Relaxed structures from a DFT study of interstitial B at the Lomer edge dislocation in Si (Fd-3m)

They can include metastable forms and reference structures, such as a clean host or a free molecule. Learned potentials proposed many of the starting structures, and made any amorphous part.

The defect in the dipole's cell (BSi560, charge +3), relaxed in r2SCAN:
561
Lattice="19.118 -19.3038 -1.9265 19.1181 19.3038 1.9234 0 0 15.3992" pbc="T T T"
Si 19.162 -17.248 -0.002
Si 21.186 -15.868 -0.004
Si 17.333 -15.847 -0.004
Si 15.883 -11.681 -0.002
Si 19.616 -11.744 -0.003
Si 23.459 -11.738 -0.003
Si 12.109 -11.56 -0.001
Si 21.541 -10.352 -0.002
Si 25.442 -10.379 -0.002
Si 10.186 -10.278 -0.001
Si 14.035 -10.295 -0.002
Si 17.773 -10.32 -0.003
Si 8.272 -6.455 0
Si 12.114 -6.46 -0.001
Si 15.822 -6.303 -0.002
Si 19.529 -6.194 -0.002
Si 23.397 -6.179 -0.004
Si 27.356 -6.06 -0.005
Si 31.281 -6.058 -0.004
Si 10.195 -5.221 -0.001
Si 6.489 -5.001 0.001
Si 13.9 -5.01 -0.001
Si 17.582 -4.81 -0.001
Si 21.401 -4.813 -0.002
Si 25.298 -4.763 -0.008
Si 33.33 -4.743 -0.003
Si 29.323 -4.607 -0.009
Si 9.008 -1.227 -0.001
Si 11.39 -1.23 0
Si 5.409 -0.752 0.001
Si 14.991 -0.754 0
Si 1.531 -0.7 0.001
Si 18.884 -0.693 0.007
Si 22.753 -0.679 0.015
Si 35.885 -0.666 -0.001
Si 31.937 -0.558 -0.002
Si 18.824 -18.591 1.922
Si 17.558 -14.493 1.92
Si 21.38 -14.499 1.921
Si 19.511 -13.113 1.92
Si 23.383 -13.14 1.921
Si 15.803 -12.996 1.92
Si 10.189 -8.999 1.925
Si 14.042 -9.009 1.922
Si 17.776 -8.982 1.921
Si 21.545 -8.96 1.922
Si 25.445 -8.946 1.923
Si 29.312 -8.94 1.923
Si 8.259 -7.726 1.925
Si 12.123 -7.735 1.923
Si 15.888 -7.619 1.923
Si 19.624 -7.563 1.923
Si 23.468 -7.579 1.923
Si 27.376 -7.501 1.923
Si 10.196 -3.979 1.924
Si 6.589 -3.702 1.926
Si 13.805 -3.709 1.922
Si 17.393 -3.451 1.923
Si 21.223 -3.443 1.923
Si 25.184 -3.376 1.923
Si 33.457 -3.348 1.923
Si 29.335 -3.16 1.923
Si 8.511 -2.459 1.924
Si 11.885 -2.463 1.924
Si 4.984 -2.081 1.925
Si 15.411 -2.087 1.924
Si 19.215 -2.049 1.925
Si 23.084 -2.048 1.924
Si 27.107 -1.965 1.924
Si 35.554 -2.019 1.922
Si 31.557 -1.91 1.923
Si 24.889 1.502 1.924
Si 7.933 1.903 1.924
Si 12.452 1.901 1.925
Si 3.922 2.027 1.924
Si 16.458 2.032 1.925
Si 20.345 2.095 1.925
Si 34.448 2.098 1.921
Si 27.395 2.336 1.923
Si 30.889 2.497 1.922
Si 10.191 3.114 1.924
B 23.789 3.065 1.924
Si 6.031 3.346 1.923
Si 14.347 3.349 1.925
Si 18.301 3.449 1.926
Si 21.977 3.72 1.926
Si 32.838 3.727 1.921
Si 29.107 3.934 1.923
Si 25.533 3.953 1.924
Si 8.252 7.477 1.924
Si 12.127 7.479 1.924
Si 16.032 7.575 1.925
Si 19.856 7.597 1.925
Si 23.602 7.654 1.925
Si 27.365 7.769 1.924
Si 10.19 8.917 1.924
Si 14.052 8.932 1.924
Si 17.937 8.981 1.925
Si 21.709 9.01 1.926
Si 25.446 9.039 1.924
Si 23.679 13.016 1.925
Si 16.105 13.142 1.924
Si 19.971 13.126 1.925
Si 18.102 14.509 1.925
Si 21.92 14.507 1.925
Si 19.187 -17.251 3.847
Si 21.2 -15.868 3.845
Si 17.367 -15.847 3.846
Si 15.881 -11.684 3.845
Si 19.615 -11.745 3.845
Si 23.459 -11.739 3.847
Si 12.101 -11.573 3.838
Si 21.541 -10.352 3.846
Si 25.442 -10.379 3.848
Si 14.028 -10.303 3.841
Si 17.771 -10.321 3.845
Si 12.114 -6.461 3.848
Si 15.823 -6.303 3.846
Si 19.529 -6.195 3.848
Si 23.397 -6.179 3.85
Si 10.195 -5.221 3.849
Si 13.9 -5.01 3.848
Si 17.583 -4.81 3.847
Si 21.401 -4.813 3.849
Si 33.33 -4.743 3.85
Si 9.009 -1.226 3.848
Si 11.39 -1.229 3.849
Si 5.409 -0.751 3.849
Si 14.991 -0.753 3.847
Si 1.531 -0.699 3.849
Si 18.884 -0.694 3.842
Si 22.753 -0.679 3.833
Si 35.884 -0.665 3.846
Si 31.936 -0.556 3.847
Si 7.542 0.557 3.849
Si 12.854 0.556 3.849
Si 3.591 0.676 3.848
Si 16.808 0.678 3.847
Si 20.704 0.737 3.84
Si 34.064 0.76 3.848
Si 30.482 1.242 3.847
Si 10.189 4.572 3.849
Si 6.16 4.741 3.848
Si 32.993 5.02 3.845
Si 29.261 5.209 3.836
Si 8.225 6.032 3.849
Si 12.15 6.034 3.85
Si 31.192 6.449 3.832
Si 12.131 11.805 3.85
Si 20.298 17.263 3.848
Si 10.19 -10.274 3.853
Si 8.273 -6.455 3.851
Si 27.356 -6.06 3.851
Si 31.281 -6.058 3.85
Si 6.489 -5.001 3.85
Si 25.298 -4.763 3.854
Si 29.323 -4.607 3.855
Si 26.798 -0.702 3.934
Si 28.109 1.195 3.872
Si 14.213 4.744 3.85
Si 18.097 4.818 3.853
Si 21.852 4.936 3.916
Si 25.587 5.102 3.94
Si 16.099 6.175 3.851
Si 19.911 6.27 3.883
Si 23.649 6.369 3.871
Si 27.391 6.515 3.864
Si 21.716 10.344 3.853
Si 25.45 10.318 3.852
Si 14.057 10.363 3.85
Si 17.946 10.366 3.853
Si 16.027 11.743 3.851
Si 23.605 11.705 3.851
Si 19.868 11.761 3.851
Si 18.286 15.877 3.85
Si 22.119 15.861 3.85
Si 24.721 0.537 4.024
Si 18.833 -18.59 5.772
Si 17.568 -14.492 5.771
Si 21.386 -14.499 5.771
Si 19.518 -13.112 5.77
Si 23.387 -13.139 5.771
Si 15.812 -12.994 5.771
Si 10.192 -8.998 5.778
Si 14.04 -9.014 5.767
Si 17.775 -8.984 5.771
Si 21.543 -8.962 5.772
Si 25.444 -8.947 5.773
Si 29.312 -8.941 5.774
Si 8.261 -7.725 5.777
Si 12.126 -7.734 5.774
Si 15.886 -7.622 5.769
Si 19.623 -7.564 5.772
Si 23.465 -7.582 5.774
Si 27.374 -7.503 5.775
Si 10.198 -3.977 5.773
Si 6.59 -3.7 5.774
Si 13.806 -3.708 5.771
Si 17.394 -3.449 5.769
Si 21.224 -3.438 5.771
Si 25.182 -3.373 5.785
Si 33.459 -3.344 5.773
Si 29.353 -3.175 5.801
Si 8.512 -2.458 5.772
Si 11.886 -2.461 5.773
Si 4.985 -2.079 5.774
Si 15.41 -2.086 5.772
Si 19.214 -2.043 5.77
Si 23.079 -2.031 5.776
Si 27.138 -2 5.845
Si 35.555 -2.015 5.772
Si 31.562 -1.905 5.778
Si 7.937 1.903 5.774
Si 12.451 1.9 5.774
Si 3.932 2.026 5.773
Si 16.455 2.024 5.773
Si 20.312 2.054 5.773
Si 24.121 2.085 5.768
Si 34.503 2.092 5.77
Si 27.622 2.457 5.781
Si 30.987 2.473 5.771
Si 10.193 3.113 5.773
Si 6.037 3.346 5.773
Si 14.348 3.346 5.774
Si 18.296 3.443 5.774
Si 22.116 3.467 5.757
Si 25.71 3.711 5.794
Si 32.906 3.72 5.77
Si 29.296 3.986 5.775
Si 8.252 7.476 5.774
Si 12.127 7.478 5.775
Si 16.032 7.575 5.778
Si 19.847 7.612 5.805
Si 23.598 7.667 5.798
Si 27.37 7.777 5.793
Si 10.19 8.917 5.775
Si 14.052 8.931 5.776
Si 17.929 8.989 5.789
Si 21.704 9.018 5.785
Si 25.448 9.044 5.782
Si 23.68 13.016 5.777
Si 16.106 13.142 5.777
Si 19.972 13.126 5.777
Si 18.102 14.509 5.775
Si 21.92 14.508 5.775
Si 19.191 -17.25 7.698
Si 21.203 -15.867 7.696
Si 17.372 -15.846 7.696
Si 15.885 -11.682 7.697
Si 19.618 -11.745 7.696
Si 23.46 -11.739 7.697
Si 12.117 -11.557 7.699
Si 21.542 -10.353 7.697
Si 25.443 -10.381 7.697
Si 10.189 -10.282 7.699
Si 14.041 -10.291 7.698
Si 17.774 -10.319 7.697
Si 12.117 -6.459 7.698
Si 8.276 -6.45 7.699
Si 15.82 -6.307 7.695
Si 19.528 -6.193 7.696
Si 23.392 -6.184 7.7
Si 27.353 -6.061 7.702
Si 31.285 -6.064 7.707
Si 10.198 -5.218 7.698
Si 6.491 -4.998 7.699
Si 13.901 -5.008 7.697
Si 17.58 -4.811 7.695
Si 21.4 -4.81 7.698
Si 25.29 -4.768 7.705
Si 33.327 -4.739 7.699
Si 29.329 -4.619 7.716
Si 9.007 -1.228 7.698
Si 11.387 -1.231 7.699
Si 5.412 -0.751 7.7
Si 14.98 -0.757 7.698
Si 1.537 -0.699 7.7
Si 18.853 -0.707 7.698
Si 22.728 -0.675 7.698
Si 35.895 -0.665 7.697
Si 26.681 -0.574 7.704
Si 31.954 -0.552 7.7
Si 7.543 0.557 7.699
Si 12.849 0.555 7.699
Si 3.595 0.677 7.698
Si 16.794 0.673 7.699
Si 20.67 0.711 7.699
Si 24.541 0.752 7.702
Si 34.081 0.764 7.697
Si 28.121 1.227 7.705
Si 30.5 1.24 7.699
Si 10.193 4.571 7.699
Si 6.164 4.741 7.698
Si 14.221 4.741 7.699
Si 18.113 4.809 7.7
Si 21.931 4.815 7.695
Si 25.6 5.03 7.706
Si 33.005 5.02 7.695
Si 29.3 5.234 7.699
Si 8.228 6.031 7.698
Si 12.156 6.031 7.699
Si 16.112 6.168 7.699
Si 19.975 6.202 7.699
Si 23.675 6.322 7.7
Si 27.385 6.479 7.701
Si 31.22 6.471 7.696
Si 21.716 10.347 7.709
Si 25.453 10.32 7.708
Si 14.057 10.363 7.701
Si 17.944 10.37 7.711
Si 16.025 11.746 7.706
Si 23.606 11.707 7.703
Si 12.131 11.804 7.702
Si 19.868 11.763 7.704
Si 18.287 15.881 7.698
Si 22.119 15.864 7.699
Si 20.298 17.266 7.697
Si 18.833 -18.59 9.622
Si 17.568 -14.492 9.622
Si 21.386 -14.499 9.622
Si 19.518 -13.112 9.622
Si 23.387 -13.14 9.622
Si 15.812 -12.995 9.623
Si 10.193 -8.996 9.62
Si 14.041 -9.013 9.628
Si 17.776 -8.982 9.622
Si 21.541 -8.964 9.622
Si 25.443 -8.95 9.623
Si 29.313 -8.945 9.622
Si 8.262 -7.725 9.621
Si 12.127 -7.733 9.622
Si 15.887 -7.619 9.625
Si 19.624 -7.56 9.623
Si 23.463 -7.586 9.623
Si 27.374 -7.508 9.622
Si 10.196 -3.978 9.624
Si 6.589 -3.701 9.626
Si 13.803 -3.71 9.623
Si 17.386 -3.454 9.621
Si 21.216 -3.439 9.623
Si 25.166 -3.362 9.622
Si 33.457 -3.343 9.623
Si 29.321 -3.138 9.623
Si 8.511 -2.459 9.623
Si 11.884 -2.462 9.624
Si 4.985 -2.079 9.625
Si 15.405 -2.087 9.624
Si 19.204 -2.05 9.624
Si 23.066 -2.03 9.623
Si 35.556 -2.015 9.622
Si 27.066 -1.921 9.623
Si 31.559 -1.903 9.623
Si 7.939 1.903 9.624
Si 12.45 1.9 9.624
Si 3.934 2.026 9.624
Si 16.453 2.024 9.624
Si 20.312 2.053 9.624
Si 24.106 2.092 9.624
Si 34.509 2.094 9.621
Si 27.616 2.469 9.623
Si 30.994 2.475 9.623
Si 10.194 3.113 9.624
Si 6.039 3.346 9.623
Si 14.348 3.345 9.625
Si 18.298 3.438 9.625
Si 22.123 3.461 9.625
Si 25.699 3.72 9.624
Si 32.911 3.722 9.621
Si 29.301 3.987 9.623
Si 8.254 7.475 9.624
Si 12.132 7.476 9.624
Si 16.04 7.569 9.624
Si 19.879 7.568 9.625
Si 23.606 7.634 9.625
Si 27.374 7.756 9.624
Si 10.193 8.914 9.624
Si 14.059 8.926 9.623
Si 17.952 8.963 9.625
Si 21.718 8.999 9.625
Si 25.451 9.024 9.624
Si 23.68 13.022 9.624
Si 16.102 13.15 9.625
Si 19.97 13.133 9.625
Si 18.1 14.514 9.624
Si 21.92 14.513 9.624
Si 19.187 -17.251 11.548
Si 21.2 -15.868 11.546
Si 17.368 -15.847 11.547
Si 15.881 -11.682 11.548
Si 19.614 -11.746 11.547
Si 23.458 -11.74 11.547
Si 21.54 -10.354 11.548
Si 25.441 -10.381 11.548
Si 10.19 -10.273 11.545
Si 17.771 -10.32 11.547
Si 8.273 -6.455 11.548
Si 12.115 -6.46 11.549
Si 15.823 -6.302 11.548
Si 19.529 -6.192 11.549
Si 23.393 -6.183 11.545
Si 27.354 -6.061 11.543
Si 31.286 -6.065 11.538
Si 10.195 -5.221 11.549
Si 6.489 -5.001 11.55
Si 13.9 -5.009 11.549
Si 21.401 -4.809 11.548
Si 25.29 -4.768 11.54
Si 33.331 -4.743 11.545
Si 29.33 -4.62 11.529
Si 9.007 -1.228 11.549
Si 11.387 -1.231 11.55
Si 14.98 -0.757 11.549
Si 18.853 -0.707 11.55
Si 22.728 -0.675 11.549
Si 35.895 -0.665 11.547
Si 26.681 -0.574 11.542
Si 31.954 -0.552 11.545
Si 7.543 0.557 11.549
Si 12.849 0.555 11.55
Si 3.595 0.676 11.548
Si 20.67 0.711 11.55
Si 24.541 0.752 11.546
Si 34.08 0.764 11.545
Si 28.121 1.227 11.54
Si 30.5 1.24 11.547
Si 10.193 4.571 11.549
Si 6.164 4.74 11.548
Si 14.221 4.741 11.55
Si 18.113 4.809 11.549
Si 25.6 5.03 11.542
Si 33.005 5.02 11.548
Si 29.3 5.234 11.547
Si 8.228 6.03 11.549
Si 12.156 6.031 11.549
Si 16.112 6.169 11.549
Si 23.675 6.322 11.55
Si 27.385 6.479 11.546
Si 31.22 6.471 11.548
Si 21.717 10.348 11.542
Si 25.453 10.321 11.54
Si 14.063 10.355 11.548
Si 17.945 10.369 11.538
Si 16.026 11.745 11.543
Si 23.607 11.708 11.545
Si 12.139 11.791 11.548
Si 19.868 11.763 11.545
Si 20.299 17.266 11.548
Si 12.101 -11.572 11.559
Si 14.029 -10.302 11.555
Si 17.583 -4.807 11.55
Si 5.412 -0.751 11.55
Si 1.537 -0.699 11.55
Si 16.794 0.673 11.551
Si 21.931 4.815 11.555
Si 19.975 6.202 11.551
Si 18.287 15.88 11.55
Si 22.12 15.864 11.55
Si 29.353 -3.176 13.444
Si 27.139 -2 13.401
Si 19.848 7.611 13.445
Si 18.824 -18.592 13.472
Si 17.558 -14.493 13.473
Si 21.38 -14.499 13.472
Si 19.511 -13.113 13.472
Si 23.383 -13.14 13.472
Si 15.804 -12.995 13.473
Si 10.189 -8.998 13.473
Si 14.042 -9.009 13.473
Si 17.776 -8.982 13.471
Si 21.543 -8.962 13.472
Si 25.444 -8.947 13.471
Si 29.312 -8.941 13.471
Si 8.259 -7.727 13.473
Si 12.124 -7.734 13.473
Si 15.888 -7.619 13.473
Si 19.624 -7.563 13.472
Si 23.466 -7.581 13.471
Si 27.375 -7.503 13.47
Si 10.197 -3.979 13.474
Si 6.589 -3.702 13.475
Si 13.805 -3.708 13.473
Si 17.394 -3.448 13.476
Si 21.224 -3.438 13.475
Si 25.183 -3.373 13.461
Si 33.46 -3.347 13.471
Si 8.511 -2.459 13.474
Si 11.885 -2.462 13.474
Si 4.984 -2.081 13.474
Si 15.41 -2.086 13.475
Si 19.215 -2.042 13.479
Si 23.079 -2.03 13.471
Si 35.556 -2.017 13.471
Si 31.563 -1.907 13.466
Si 7.937 1.903 13.474
Si 12.451 1.9 13.475
Si 3.932 2.025 13.474
Si 16.455 2.024 13.476
Si 20.311 2.055 13.474
Si 24.121 2.084 13.48
Si 34.503 2.092 13.472
Si 27.622 2.457 13.464
Si 30.987 2.473 13.475
Si 10.193 3.113 13.475
Si 6.037 3.346 13.473
Si 14.348 3.346 13.476
Si 18.296 3.443 13.476
Si 22.117 3.466 13.494
Si 25.71 3.711 13.455
Si 32.906 3.72 13.473
Si 29.296 3.986 13.471
Si 8.252 7.475 13.474
Si 12.128 7.477 13.474
Si 16.033 7.573 13.472
Si 23.599 7.668 13.451
Si 27.37 7.777 13.454
Si 10.19 8.914 13.474
Si 14.054 8.927 13.474
Si 17.93 8.989 13.461
Si 21.705 9.018 13.466
Si 25.449 9.044 13.465
Si 23.68 13.016 13.473
Si 16.107 13.142 13.472
Si 19.972 13.126 13.473
Si 18.103 14.509 13.474
Si 21.921 14.508 13.473
Si 24.721 0.536 15.223
Si 26.798 -0.702 15.312
Si 21.852 4.936 15.334
Si 25.587 5.102 15.308
Si 7.541 0.556 15.399
Si 12.854 0.555 15.4
Si 3.591 0.675 15.398
Si 16.807 0.678 15.403
Si 20.703 0.737 15.409
Si 34.064 0.759 15.394
Si 28.109 1.195 15.374
Si 30.482 1.24 15.398
Si 10.189 4.572 15.399
Si 6.16 4.741 15.398
Si 14.213 4.743 15.399
Si 18.098 4.817 15.397
Si 32.993 5.021 15.397
Si 29.261 5.209 15.41
Si 8.225 6.031 15.399
Si 12.15 6.033 15.399
Si 16.1 6.173 15.399
Si 19.911 6.27 15.368
Si 23.65 6.369 15.378
Si 31.192 6.449 15.412
Si 27.391 6.516 15.383
Si 21.716 10.344 15.398
Si 25.45 10.318 15.396
Si 14.057 10.363 15.397
Si 17.946 10.366 15.396
Si 16.027 11.743 15.397
Si 23.605 11.705 15.398
Si 12.131 11.804 15.396
Si 19.868 11.761 15.399
Si 18.288 15.878 15.4
Si 22.119 15.862 15.4
Si 20.299 17.264 15.398
